Relaxed structures: Fm-3m Ba2MgWO6(100) on Cmc21 SrBi2Ta2O9(100)

1 cell of Ba2MgWO6(100) on 1 of SrBi2Ta2O9(100), with [01-1] along [001]; the film is strained by −3.1% and −3.4% in the plane and +3.2% along its normal. The learned potential PET-MAD placed the film on the substrate, for up to three pairs of terminations. DFT then relaxed up to 6 Å on each side of the interface, with the rest of the substrate held and the rest of the film rigid, and the same atoms of each slab alone.

The interface (10 Ba, 8 Bi, 5 Mg, 66 O, 4 Sr, 8 Ta and 5 W atoms), relaxed in r2SCAN+rVV10:
106
Lattice="5.518 0 0 0 5.5331 0 0 0 60.48" pbc="T T F"
O 1.393 0.342 7.354
O 4.155 5.213 7.354
Bi 5.297 0.95 8.464
Bi 2.537 4.596 8.452
O 2.872 0.779 9.765
O 0.115 4.758 9.765
O 4.294 2.709 11.504
O 1.533 2.82 11.51
Ta 2.834 1.353 11.566
Ta 0.074 4.178 11.565
O 1.445 0.042 12.024
O 4.205 5.49 12.025
Sr 0.034 1.392 13.642
O 2.891 1.611 13.642
O 0.132 3.922 13.642
Sr 2.792 4.141 13.642
O 1.41 0.084 15.355
O 4.169 5.449 15.355
Ta 2.833 1.373 15.743
O 4.364 2.648 15.743
O 1.605 2.885 15.743
Ta 0.073 4.16 15.743
O 2.911 1.032 17.592
O 0.152 4.501 17.592
Bi 5.305 1.216 18.586
Bi 2.546 4.317 18.586
O 4.055 2.712 19.798
O 1.296 2.821 19.798
O 1.296 0.055 19.863
O 4.055 5.478 19.863
Bi 2.546 1.55 21.075
Bi 5.305 3.983 21.075
O 0.152 1.734 22.069
O 2.911 3.799 22.069
O 1.605 0.118 23.918
Ta 0.073 1.393 23.918
Ta 2.833 4.14 23.918
O 4.364 5.415 23.918
O 4.169 2.682 24.306
O 1.41 2.851 24.306
O 0.132 1.156 26.019
Sr 2.792 1.375 26.019
Sr 0.034 4.158 26.019
O 2.891 4.378 26.019
O 4.186 2.719 27.719
O 1.447 2.814 27.668
O 1.55 0.066 28.1
Ta 0.074 1.416 28.129
Ta 2.827 4.152 28.085
O 4.289 5.475 28.145
O 0.227 1.813 29.931
O 2.784 3.692 29.962
Bi 2.606 1.757 30.801
Bi 5.416 3.803 31.601
O 4.04 2.396 32.233
O 1.396 2.527 32.303
O 5.399 4.362 33.658
Ba 5.441 1.303 34.29
Ba 2.694 3.901 34.279
O 2.681 1.078 34.553
W 2.683 1.166 36.421
O 1.33 2.548 36.392
O 4.023 2.563 36.386
O 1.335 5.361 36.489
O 4.051 5.381 36.492
Mg 5.443 3.965 36.612
O 2.683 1.216 38.4
Ba 5.443 1.19 38.538
Ba 2.683 3.952 38.534
O 5.442 3.945 38.691
Mg 2.684 1.188 40.639
O 4.157 2.556 40.642
O 1.322 2.667 40.638
W 5.442 3.955 40.64
O 4.043 5.24 40.639
O 1.21 5.354 40.641
O 5.442 3.954 42.59
Ba 5.443 1.188 42.722
Ba 2.682 3.954 42.724
O 2.683 1.188 42.856
W 2.683 1.188 44.806
O 1.284 2.474 44.806
O 3.969 2.588 44.807
Mg 5.443 3.954 44.805
O 1.398 5.322 44.808
O 4.081 5.433 44.804
O 2.683 1.188 46.757
Ba 5.441 1.187 46.89
Ba 2.684 3.955 46.888
O 5.442 3.955 47.022
Mg 2.683 1.187 48.905
O 1.283 2.623 48.962
O 4.116 2.591 48.964
W 5.442 3.955 48.976
O 1.252 5.314 48.965
O 4.083 5.283 48.963
O 5.442 3.953 50.917
O 2.686 1.186 51.107
Ba 5.444 1.19 51.091
Ba 2.684 3.954 51.094
W 2.685 1.187 52.948
O 1.365 2.503 53.124
O 4 2.508 53.134
Mg 5.444 3.955 53.132
O 1.373 5.399 53.13
O 4.005 5.403 53.125

The strained slab of Fm-3m Ba2MgWO6(100) alone (10 Ba, 5 Mg, 30 O and 5 W atoms), relaxed in r2SCAN+rVV10:
50
Lattice="5.518 0 0 0 5.5331 0 0 0 32" pbc="T T F"
O 5.442 3.949 6.549
Ba 5.442 1.188 6.734
Ba 2.683 3.954 6.736
O 2.683 1.186 6.821
Mg 5.442 3.952 8.631
W 2.683 1.185 8.779
O 1.331 2.519 8.767
O 4.015 2.539 8.767
O 1.351 5.365 8.766
O 4.034 5.384 8.766
O 2.683 1.185 10.721
Ba 5.442 1.186 10.876
Ba 2.683 3.953 10.874
O 5.441 3.952 11.022
Mg 2.683 1.186 12.956
O 4.156 2.553 12.959
O 1.321 2.664 12.955
W 5.442 3.952 12.957
O 4.042 5.238 12.957
O 1.209 5.352 12.958
O 5.442 3.952 14.908
Ba 5.442 1.186 15.039
Ba 2.682 3.951 15.041
O 2.682 1.186 15.173
W 2.683 1.186 17.123
O 1.283 2.472 17.123
O 3.968 2.585 17.125
Mg 5.442 3.952 17.122
O 1.397 5.32 17.125
O 4.08 5.431 17.122
O 2.683 1.185 19.074
Ba 5.441 1.185 19.207
Ba 2.683 3.953 19.205
O 5.441 3.952 19.34
Mg 2.683 1.185 21.222
O 1.282 2.621 21.279
O 4.115 2.589 21.282
W 5.441 3.952 21.293
O 1.252 5.312 21.283
O 4.082 5.28 21.28
O 5.441 3.951 23.235
O 2.685 1.184 23.424
Ba 5.443 1.187 23.408
Ba 2.683 3.952 23.412
W 2.684 1.185 25.266
O 1.364 2.501 25.442
Mg 5.443 3.952 25.45
O 1.372 5.396 25.447
O 4.005 5.4 25.442
O 3.999 2.505 25.451

The interface (10 Ba, 8 Bi, 5 Mg, 66 O, 4 Sr, 8 Ta and 5 W atoms), relaxed in r2SCAN+rVV10:
106
Lattice="5.518 0 0 0 5.5331 0 0 0 60.48" pbc="T T F"
O 1.393 0.342 7.36
O 4.155 5.213 7.36
Bi 5.297 0.95 8.47
Bi 2.537 4.596 8.458
O 2.872 0.779 9.771
O 0.115 4.758 9.771
O 4.294 2.709 11.51
O 1.533 2.82 11.516
Ta 2.834 1.353 11.572
Ta 0.074 4.178 11.571
O 1.445 0.042 12.03
O 4.205 5.49 12.031
Sr 0.034 1.392 13.648
O 2.891 1.611 13.648
O 0.132 3.922 13.648
Sr 2.792 4.141 13.648
O 1.41 0.084 15.361
O 4.169 5.449 15.361
Ta 2.833 1.373 15.749
O 4.364 2.648 15.749
O 1.605 2.885 15.749
Ta 0.073 4.16 15.749
O 2.911 1.032 17.598
O 0.152 4.501 17.598
Bi 5.305 1.216 18.592
Bi 2.546 4.317 18.592
O 4.055 2.712 19.804
O 1.296 2.821 19.804
O 1.296 0.055 19.869
O 4.055 5.478 19.869
Bi 2.546 1.55 21.081
Bi 5.305 3.983 21.081
O 0.152 1.734 22.075
O 2.911 3.799 22.075
O 1.605 0.118 23.924
Ta 0.073 1.393 23.924
Ta 2.833 4.14 23.924
O 4.364 5.415 23.924
O 4.169 2.682 24.312
O 1.41 2.851 24.312
O 0.132 1.156 26.025
Sr 2.792 1.375 26.025
Sr 0.034 4.158 26.025
O 2.891 4.378 26.025
O 4.199 2.721 27.643
O 1.437 2.799 27.627
Ta 0.102 1.412 28.091
Ta 2.865 4.105 28.121
O 1.514 0.026 28.173
O 4.298 5.484 28.202
O 0.076 2.055 29.892
O 2.734 3.53 29.891
Bi 0.644 3.828 30.938
Bi 3.493 1.722 31.65
O 4.37 3.554 32.124
O 1.534 2.382 32.192
O 3.053 0.74 33.613
Mg 4.251 4.537 33.936
O 0.346 0.419 34.002
W 1.464 1.898 34.231
O 0.138 3.117 34.409
O 2.795 3.233 34.437
O 1.577 1.613 36.092
Ba 4.255 1.832 36.278
Ba 1.479 4.557 36.299
O 4.249 4.671 36.455
O 0.093 3.235 38.333
O 0.082 0.403 38.418
O 2.901 0.385 38.422
Mg 1.503 1.804 38.446
O 2.924 3.22 38.356
W 4.254 4.595 38.372
O 4.262 4.572 40.333
Ba 4.262 1.807 40.465
Ba 1.502 4.572 40.467
O 1.502 1.806 40.599
O 2.9 0.518 42.547
W 1.503 1.806 42.549
O 0.103 3.092 42.548
Mg 4.262 4.573 42.548
O 0.217 0.407 42.551
O 2.788 3.206 42.55
O 1.503 1.806 44.5
Ba 4.261 1.805 44.633
Ba 1.503 4.573 44.631
O 4.261 4.573 44.765
O 2.862 0.326 46.715
O 0.029 0.439 46.716
Mg 1.503 1.806 46.714
O 2.976 3.174 46.717
O 0.141 3.285 46.713
W 4.262 4.573 46.715
O 4.262 4.571 48.642
Ba 4.263 1.807 48.796
Ba 1.503 4.574 48.799
O 1.503 1.805 48.951
O 0.183 0.441 50.91
O 2.863 0.481 50.908
W 1.502 1.807 50.891
O 0.141 3.129 50.907
O 2.825 3.168 50.909
Mg 4.261 4.573 51.051
O 1.503 1.806 52.85
Ba 4.262 1.811 52.941
Ba 1.506 4.576 52.938
O 4.26 4.564 53.131

The strained slab of Fm-3m Ba2MgWO6(100) alone (10 Ba, 5 Mg, 30 O and 5 W atoms), relaxed in r2SCAN+rVV10:
50
Lattice="5.518 0 0 0 5.5331 0 0 0 32" pbc="T T F"
O 0.197 0.487 6.543
O 2.83 0.487 6.544
O 0.197 3.124 6.546
O 2.829 3.124 6.543
Mg 4.272 4.572 6.533
W 1.514 1.805 6.73
O 1.514 1.805 8.567
Ba 4.273 1.807 8.588
Ba 1.513 4.572 8.585
O 4.271 4.573 8.76
O 0.093 0.39 10.712
O 2.923 0.381 10.713
O 0.102 3.231 10.712
O 2.932 3.222 10.713
W 4.271 4.573 10.705
Mg 1.513 1.806 10.778
O 4.272 4.573 12.658
Ba 4.272 1.807 12.789
Ba 1.512 4.572 12.791
O 1.512 1.806 12.923
O 0.227 0.407 14.875
O 2.91 0.519 14.871
W 1.513 1.806 14.873
O 0.113 3.092 14.873
O 2.798 3.206 14.874
Mg 4.272 4.573 14.872
O 1.513 1.806 16.824
Ba 4.271 1.806 16.957
Ba 1.513 4.573 16.955
O 4.271 4.573 17.09
O 2.872 0.326 19.039
O 0.039 0.439 19.041
Mg 1.513 1.806 19.039
O 2.986 3.174 19.041
O 0.151 3.285 19.038
W 4.272 4.573 19.04
O 4.272 4.571 20.966
Ba 4.272 1.807 21.12
Ba 1.513 4.574 21.123
O 1.513 1.805 21.275
O 0.193 0.442 23.234
O 2.873 0.481 23.232
W 1.512 1.807 23.215
O 0.151 3.129 23.231
O 2.835 3.168 23.234
Mg 4.271 4.573 23.375
O 1.513 1.806 25.174
Ba 4.272 1.811 25.265
Ba 1.516 4.576 25.262
O 4.269 4.564 25.455

The interface (10 Ba, 8 Bi, 5 Mg, 66 O, 4 Sr, 8 Ta and 5 W atoms), relaxed in r2SCAN+rVV10:
106
Lattice="5.518 0 0 0 5.5331 0 0 0 60.48" pbc="T T F"
O 1.393 0.342 6.58
O 4.155 5.213 6.58
Bi 5.297 0.95 7.69
Bi 2.537 4.596 7.678
O 2.872 0.779 8.991
O 0.115 4.758 8.991
O 4.294 2.709 10.73
O 1.533 2.82 10.736
Ta 2.834 1.353 10.792
Ta 0.074 4.178 10.791
O 1.445 0.042 11.25
O 4.205 5.49 11.251
Sr 0.034 1.392 12.868
O 2.891 1.611 12.868
O 0.132 3.922 12.868
Sr 2.792 4.141 12.868
O 1.41 0.084 14.581
O 4.169 5.449 14.581
Ta 2.833 1.373 14.969
O 4.364 2.648 14.969
O 1.605 2.885 14.969
Ta 0.073 4.16 14.969
O 2.911 1.032 16.818
O 0.152 4.501 16.818
Bi 5.305 1.216 17.812
Bi 2.546 4.317 17.812
O 4.055 2.712 19.024
O 1.296 2.821 19.024
O 1.296 0.055 19.089
O 4.055 5.478 19.089
Bi 2.546 1.55 20.301
Bi 5.305 3.983 20.301
O 0.152 1.734 21.295
O 2.911 3.799 21.295
O 1.605 0.118 23.144
Ta 0.073 1.393 23.144
Ta 2.833 4.14 23.144
O 4.364 5.415 23.144
O 4.169 2.682 23.532
O 1.41 2.851 23.532
O 0.132 1.156 25.245
Sr 2.792 1.375 25.245
Sr 0.034 4.158 25.245
O 2.891 4.378 25.245
O 4.222 2.736 26.881
O 1.432 2.804 26.909
Ta 0.071 1.401 27.332
Ta 2.829 4.119 27.334
O 1.502 0.037 27.377
O 4.279 5.495 27.352
O 2.949 3.612 29.114
O 0.07 1.91 29.192
Bi 5.409 3.933 29.899
Bi 2.688 2.127 31.027
O 1.347 3.637 31.391
O 4.225 3.417 31.525
O 2.667 1.811 33.259
Ba 2.724 4.652 33.364
W 2.686 1.872 35.223
O 1.362 0.499 35.287
O 4.031 0.512 35.279
O 1.366 3.245 35.252
O 4.014 3.245 35.254
Mg 5.452 4.634 35.482
O 2.687 1.879 37.177
Ba 5.447 1.87 37.3
Ba 2.69 4.64 37.363
O 5.448 4.632 37.508
O 1.328 3.348 39.45
O 4.049 0.389 39.451
O 1.215 0.502 39.453
Mg 2.69 1.869 39.451
O 4.162 3.237 39.454
W 5.448 4.636 39.452
O 5.448 4.635 41.403
Ba 5.449 1.87 41.534
Ba 2.688 4.635 41.536
O 2.689 1.869 41.668
O 1.403 0.47 43.62
O 4.087 0.581 43.616
W 2.689 1.869 43.618
O 1.29 3.155 43.618
O 3.974 3.269 43.619
Mg 5.449 4.636 43.617
O 2.689 1.869 45.569
Ba 5.447 1.868 45.702
Ba 2.69 4.636 45.7
O 5.448 4.636 45.834
O 4.049 0.389 47.784
O 1.215 0.502 47.786
Mg 2.69 1.869 47.784
O 4.162 3.237 47.786
O 1.328 3.348 47.783
W 5.448 4.636 47.784
O 5.449 4.633 49.721
Ba 5.448 1.87 49.935
Ba 2.69 4.637 49.869
O 2.689 1.869 50.057
Mg 5.45 4.636 51.726
O 1.372 0.46 51.995
O 4.032 0.484 51.991
O 1.345 3.249 51.997
O 4.011 3.277 51.996
W 2.69 1.871 52.07
Ba 2.692 4.639 53.827
O 2.694 1.869 53.91

The strained slab of Fm-3m Ba2MgWO6(100) alone (10 Ba, 5 Mg, 30 O and 5 W atoms), relaxed in r2SCAN+rVV10:
50
Lattice="5.518 0 0 0 5.5331 0 0 0 33.6" pbc="T T F"
O 2.69 1.869 6.493
Ba 2.69 4.637 6.597
W 2.689 1.87 8.341
O 1.363 0.47 8.41
O 4.025 0.48 8.409
O 1.353 3.258 8.408
O 4.016 3.269 8.41
Mg 5.449 4.636 8.692
O 2.689 1.87 10.348
Ba 5.448 1.87 10.477
Ba 2.689 4.637 10.546
O 5.448 4.636 10.688
O 4.049 0.389 12.633
O 1.215 0.503 12.635
Mg 2.689 1.87 12.633
O 4.162 3.237 12.636
O 1.328 3.348 12.632
W 5.448 4.636 12.634
O 5.448 4.636 14.584
Ba 5.448 1.87 14.716
Ba 2.688 4.635 14.718
O 2.689 1.87 14.85
O 1.403 0.471 16.802
O 4.087 0.582 16.798
W 2.689 1.87 16.8
O 1.29 3.156 16.799
O 3.974 3.269 16.801
Mg 5.448 4.636 16.799
O 2.689 1.869 18.75
Ba 5.447 1.869 18.884
Ba 2.689 4.636 18.882
O 5.448 4.636 19.016
O 4.049 0.389 20.966
O 1.215 0.503 20.967
Mg 2.689 1.87 20.965
O 4.162 3.237 20.968
O 1.328 3.348 20.964
W 5.448 4.636 20.966
O 5.449 4.634 22.903
Ba 5.448 1.871 23.116
Ba 2.689 4.638 23.051
O 2.689 1.869 23.239
Mg 5.45 4.636 24.908
O 1.372 0.461 25.176
O 4.032 0.485 25.173
O 1.345 3.249 25.179
O 4.011 3.277 25.178
W 2.689 1.872 25.252
Ba 2.692 4.639 27.009
O 2.693 1.869 27.092
